Relaxed structures: P3121 BeF2(10-11) on Fm-3m SrF2(110)

3 cells of BeF2(10-11) on 4 of SrF2(110), with [2-1-1-3] along [1-1-2]; the film is strained by +3.0% and +2.2% in the plane and −0.8% along its normal. The learned potential PET-MAD placed the film on the substrate, for up to three pairs of terminations. DFT then relaxed up to 6 Å on each side of the interface, with the rest of the substrate held and the rest of the film rigid, and the same atoms of each slab alone.

The interface (54 Be, 180 F and 36 Sr atoms), relaxed in r2SCAN+rVV10:
270
Lattice="4.0827 5.7739 0 -12.2482 5.7739 0 0 0 50.4" pbc="T T F"
F -2.04 1.354 7.228
F -6.123 4.419 7.221
F -2.04 4.419 7.221
F 2.042 4.419 7.221
F -10.206 7.128 7.228
F -6.123 7.128 7.228
F -2.04 7.128 7.228
F -6.123 10.193 7.221
Sr 0 0 7.356
Sr -8.166 5.774 7.356
Sr -4.083 5.774 7.356
Sr 0 5.774 7.356
Sr -6.125 2.887 9.18
Sr -2.042 2.887 9.18
Sr 2.04 2.887 9.18
Sr -6.125 8.661 9.18
F 0.001 1.447 9.268
F -8.165 4.326 9.267
F -4.082 4.326 9.267
F 0.001 4.326 9.267
F -8.165 7.221 9.268
F -4.082 7.221 9.268
F 0.001 7.221 9.268
F -8.165 10.1 9.267
Sr -0.001 0 11.305
F -2.041 1.446 11.271
F -6.123 4.326 11.269
F -2.041 4.326 11.269
F 2.042 4.326 11.269
Sr -8.166 5.774 11.305
Sr -4.083 5.774 11.305
Sr -0.001 5.774 11.305
F -10.206 7.22 11.271
F -6.124 7.22 11.271
F -2.041 7.22 11.271
F -6.123 10.1 11.269
F 0 1.444 13.326
Sr -6.124 2.887 13.326
Sr -2.041 2.887 13.326
Sr 2.041 2.887 13.326
F -8.165 4.33 13.326
F -4.083 4.33 13.326
F 0 4.33 13.326
F -8.165 7.217 13.326
F -4.083 7.217 13.326
F 0 7.217 13.326
Sr -6.124 8.661 13.326
F -8.165 10.104 13.326
Sr 0 0 15.368
F -2.041 1.444 15.368
F -6.124 4.33 15.368
F -2.041 4.33 15.368
F 2.041 4.33 15.368
Sr -8.165 5.774 15.368
Sr -4.083 5.774 15.368
Sr 0 5.774 15.368
F -10.207 7.217 15.368
F -6.124 7.217 15.368
F -2.041 7.217 15.368
F -6.124 10.104 15.368
F 0 1.444 17.409
Sr -6.124 2.887 17.409
Sr -2.041 2.887 17.409
Sr 2.041 2.887 17.409
F -8.165 4.33 17.409
F -4.083 4.33 17.409
F 0 4.33 17.409
F -8.165 7.217 17.409
F -4.083 7.217 17.409
F 0 7.217 17.409
Sr -6.124 8.661 17.409
F -8.165 10.104 17.409
Sr -0.022 0.02 19.447
F 2.044 4.36 19.387
Sr -8.15 5.745 19.41
F -10.198 7.193 19.391
F -6.096 7.203 19.437
F -2.065 1.489 19.489
F -6.117 4.305 19.455
F -2.022 4.338 19.478
Sr -4.075 5.77 19.465
Sr -0.006 5.802 19.462
F -2.052 7.23 19.466
F -6.168 10.104 19.458
F 0.028 1.493 21.423
F -8.161 4.322 21.418
F -8.148 7.216 21.369
Sr -10.149 8.622 21.353
F -4.183 4.307 21.479
F 0.169 4.295 21.492
F -4.072 7.227 21.547
F -0.028 7.231 21.525
Sr -6.145 8.665 21.517
Sr -2.064 8.67 21.545
Sr -2.046 2.971 21.568
F -8.29 10.189 21.563
F -2.068 5.182 22.882
F -10.172 7.338 23.307
F -6.143 10.21 23.306
F -1.899 1.282 23.374
Sr 0.201 5.693 23.434
Sr -8.24 5.806 23.399
F -6.234 4.387 23.511
Sr -4.303 5.792 23.475
Sr -12.046 5.926 23.503
F -6.258 7.183 23.467
F 2.26 4.217 24.227
F -0.471 7.749 24.474
F -3.379 7.695 24.899
F -0.72 4.273 25.172
F -9.707 5.974 25.439
Be 2.479 3.866 25.691
Be -0.257 7.613 25.938
F -8.61 8.628 26.03
F -0.761 1.902 26.11
F -3.694 5.638 26.133
Be -3.057 7.137 26.222
F -6.209 9.402 26.246
Be -0.344 3.414 26.311
F 3.061 5.23 26.288
F 0.956 6.623 26.273
F 1.225 3.441 26.503
F -3.906 3.187 26.575
Be -9.794 5.066 26.576
F -6.859 6.895 26.553
F -1.552 7.064 26.631
Be -1.641 0.804 26.742
Be -7.263 8.415 26.716
Be -4.291 4.568 27.051
F -5.855 4.694 27.139
F -8.343 4.897 27.217
Be -7.03 5.611 27.345
F -3.767 7.776 27.491
F -1.068 3.852 27.647
F -10.682 5.677 27.711
F -1.523 0.86 28.302
F -7.267 8.539 28.308
F -3.809 4.776 28.489
Be -3.691 7.945 29.007
F -7.134 6.124 29.062
F -4.361 2.353 29.246
Be -0.93 4.07 29.155
F 2.509 4.267 29.229
Be -10.526 6.053 29.181
F -7.416 3.645 29.412
F -0.604 5.573 29.418
F -10.013 7.508 29.374
Be -6.678 7.716 29.446
Be 2.933 5.738 29.502
Be -3.725 3.726 29.619
F -5.146 7.648 29.561
F 0.228 3.198 29.686
F -2.598 7.088 29.683
F -9.43 5.127 29.818
Be 1.744 3.111 29.915
F -2.218 3.622 29.939
F -11.879 5.803 29.858
Be -1.057 6.957 29.926
Be -7.925 4.962 29.977
F -4.579 4.324 30.767
F 2.226 6.249 30.767
F -7.3 8.174 30.767
F 1.983 3.2 31.451
F -7.543 5.124 31.451
F -0.739 7.049 31.451
Be -4.377 4.539 32.289
Be 2.428 6.463 32.289
Be -7.099 8.388 32.289
F -0.954 4.696 32.353
F -10.48 6.621 32.353
F -3.675 8.545 32.353
F -1.216 2.16 32.545
F -3.937 6.009 32.545
F -6.659 9.858 32.545
Be -7.254 4.216 32.667
Be -0.449 6.14 32.667
Be -9.976 8.065 32.667
F -3.252 3.604 32.794
F 3.552 5.528 32.794
F -5.974 7.453 32.794
Be -1.72 3.535 33.047
F -5.728 4.215 32.983
Be -11.247 5.46 33.047
F 1.077 6.14 32.983
Be -4.442 7.384 33.047
F -8.449 8.064 32.983
F 1.514 2.858 33.886
F -8.013 4.783 33.886
F -1.208 6.708 33.886
F -1.451 3.658 34.57
F -10.978 5.583 34.57
F -4.173 7.508 34.57
Be 1.715 3.073 35.409
Be -7.811 4.997 35.409
Be -1.007 6.922 35.409
F -1.666 1.305 35.472
F -4.388 5.155 35.472
F -7.109 9.004 35.472
F -4.65 2.619 35.664
F 2.155 4.543 35.664
F -7.372 6.468 35.664
Be -1.162 2.75 35.786
Be -3.884 6.599 35.786
Be -6.605 10.448 35.786
F -6.687 4.062 35.914
F 0.118 5.987 35.914
F -9.408 7.912 35.914
F 0.364 2.749 36.103
F -9.162 4.674 36.103
F -2.357 6.598 36.103
Be -5.155 3.994 36.167
Be 1.65 5.918 36.167
Be -7.876 7.843 36.167
F -1.921 3.317 37.006
F -4.642 7.166 37.006
F -7.364 11.015 37.006
F -4.886 4.117 37.69
F 1.919 6.041 37.69
F -7.607 7.966 37.69
Be -1.714 3.582 38.516
F 1.736 3.694 38.541
Be -11.24 5.506 38.516
F -7.79 5.619 38.541
Be -4.435 7.431 38.516
F -0.986 7.544 38.541
F -1.329 5.057 38.721
F -10.855 6.982 38.721
F -4.05 8.906 38.721
Be -4.602 3.199 38.895
Be 2.202 5.124 38.895
Be -7.324 7.048 38.895
F -0.586 2.69 39.077
F -3.308 6.539 39.077
F -6.03 10.389 39.077
Be 0.957 2.577 39.298
F -3.065 3.234 39.255
Be -8.57 4.501 39.298
Be -1.765 6.426 39.298
F -5.787 7.083 39.255
F -8.509 10.933 39.255
F -5.381 3.707 40.124
F 1.424 5.632 40.124
F -8.103 7.556 40.124
F 1.299 2.704 40.78
F -8.227 4.629 40.78
F -1.423 6.554 40.78
Be -5.239 4.033 41.634
F -1.589 4.175 41.582
Be 1.565 5.957 41.634
F -11.116 6.099 41.582
Be -7.961 7.882 41.634
F -4.311 8.024 41.582
F -2.093 1.691 41.72
F -4.815 5.54 41.72
F -7.537 9.39 41.72
Be -2.534 3.094 41.852
Be -5.255 6.943 41.852
Be -7.977 10.793 41.852
Be -1.271 5.702 42.117
Be -10.797 7.627 42.117
Be -3.993 9.552 42.117
F -3.979 3.272 42.18
F 2.826 5.197 42.18
F -6.7 7.122 42.18
F -6.512 3.766 42.393
F 0.292 5.691 42.393
F -9.234 7.615 42.393
F 0.548 2.216 43.17
F -2.173 6.065 43.17
F -4.895 9.915 43.17

The strained slab of P3121 BeF2(10-11) alone (54 Be and 108 F atoms), relaxed in r2SCAN+rVV10:
162
Lattice="4.0827 5.7739 0 -12.2482 5.7739 0 0 0 32" pbc="T T F"
F -9.84 6.231 7.039
F -0.812 4.446 7.207
F -1.872 7.444 7.22
F -0.992 1.946 7.913
F -6.36 9.621 7.932
F 2.762 5.168 8.043
F -3.564 5.594 8.004
F 0.79 6.643 7.998
Be -9.889 5.333 8.146
Be -0.551 7.378 8.111
Be -0.576 3.441 8.201
F -4.183 3.085 8.32
Be 2.39 3.756 8.299
F -6.74 7.093 8.343
Be -2.7 6.809 8.386
F -8.693 8.619 8.402
Be 2.253 6.603 8.492
F 1.033 3.301 8.584
Be -7.153 8.568 8.66
Be -4.329 4.523 8.799
F -5.88 4.805 8.826
F -8.391 5.105 8.803
Be -7.052 5.716 8.852
F -1.388 6.643 9.245
F -3.606 7.736 9.309
F -10.687 5.847 9.42
F -1.24 3.771 9.605
F -1.679 0.812 10.067
F -6.967 8.687 10.203
F -3.867 4.658 10.264
Be -3.637 7.966 10.848
Be -10.529 6.083 10.914
F -7.157 6.217 10.925
F 2.432 4.269 11.012
F -4.302 2.3 11.102
Be -0.977 4.025 11.082
F -7.426 3.7 11.17
F -10.017 7.533 11.196
Be 2.877 5.758 11.287
Be -6.593 7.698 11.313
F -0.569 5.493 11.383
F -5.057 7.595 11.425
Be -3.74 3.697 11.461
F -11.917 5.809 11.547
F 0.186 3.123 11.563
F -9.432 5.164 11.566
F -2.573 7.115 11.572
Be 1.705 3.1 11.758
Be -7.913 5.033 11.767
Be -1.034 6.918 11.759
F -2.258 3.63 11.88
F -4.572 4.335 12.593
F 2.232 6.26 12.593
F -7.294 8.184 12.593
F 1.989 3.21 13.277
F -7.537 5.135 13.277
F -0.733 7.06 13.277
Be -4.371 4.549 14.116
Be 2.434 6.474 14.116
Be -7.093 8.399 14.116
F -0.947 4.707 14.179
F -10.474 6.631 14.179
F -3.669 8.556 14.179
F -1.209 2.171 14.371
F -3.931 6.02 14.371
F -6.653 9.869 14.371
Be -7.248 4.226 14.493
Be -0.443 6.151 14.493
Be -9.97 8.075 14.493
F -3.246 3.614 14.62
F 3.558 5.539 14.62
F -5.968 7.464 14.62
F -5.721 4.226 14.809
F 1.083 6.15 14.809
F -8.443 8.075 14.809
Be -1.714 3.546 14.873
Be -11.24 5.47 14.873
Be -4.436 7.395 14.873
F 1.52 2.869 15.713
F -8.007 4.794 15.713
F -1.202 6.718 15.713
F -1.445 3.669 16.396
F -10.971 5.593 16.396
F -4.167 7.518 16.396
Be 1.722 3.083 17.235
Be -7.805 5.008 17.235
Be -1 6.933 17.235
F -1.66 1.316 17.299
F -4.381 5.165 17.299
F -7.103 9.014 17.299
F -4.643 2.629 17.491
F 2.161 4.554 17.491
F -7.365 6.478 17.491
Be -1.155 2.76 17.612
Be -3.877 6.609 17.612
Be -6.599 10.459 17.612
F -6.68 4.073 17.74
F 0.124 5.998 17.74
F -9.402 7.922 17.74
F 0.371 2.76 17.929
F -9.155 4.684 17.929
F -2.351 6.609 17.929
Be -5.148 4.004 17.993
Be 1.656 5.929 17.993
Be -7.87 7.853 17.993
F -1.914 3.328 18.832
F -4.636 7.177 18.832
F -7.358 11.026 18.832
F -4.879 4.127 19.516
F 1.925 6.052 19.516
F -7.601 7.977 19.516
Be -1.707 3.592 20.342
Be -11.234 5.517 20.342
Be -4.429 7.441 20.342
F 1.742 3.705 20.367
F -7.784 5.63 20.367
F -0.979 7.554 20.367
F -1.322 5.067 20.547
F -10.849 6.992 20.547
F -4.044 8.917 20.547
Be -4.596 3.21 20.721
Be 2.208 5.135 20.721
Be -7.318 7.059 20.721
F -0.58 2.701 20.903
F -3.302 6.55 20.903
F -6.024 10.399 20.903
Be 0.963 2.587 21.124
F -3.059 3.245 21.081
Be -8.563 4.512 21.124
Be -1.759 6.437 21.124
F -5.78 7.094 21.081
F -8.502 10.943 21.081
F -5.375 3.718 21.95
F 1.43 5.642 21.95
F -8.096 7.567 21.95
F 1.305 2.715 22.606
F -8.221 4.64 22.606
F -1.416 6.564 22.606
F -1.583 4.185 23.409
F -11.109 6.11 23.409
F -4.305 8.035 23.409
F -2.087 1.702 23.546
Be -5.233 4.043 23.46
F -4.809 5.551 23.546
Be 1.572 5.968 23.46
Be -7.955 7.893 23.46
F -7.53 9.4 23.546
Be -2.527 3.105 23.678
Be -5.249 6.954 23.678
Be -7.971 10.803 23.678
Be -1.265 5.713 23.943
Be -10.791 7.638 23.943
Be -3.986 9.562 23.943
F -3.972 3.283 24.006
F 2.832 5.208 24.006
F -6.694 7.132 24.006
F -6.506 3.777 24.219
F 0.299 5.701 24.219
F -9.228 7.626 24.219
F 0.555 2.227 24.996
F -2.167 6.076 24.996
F -4.889 9.925 24.996
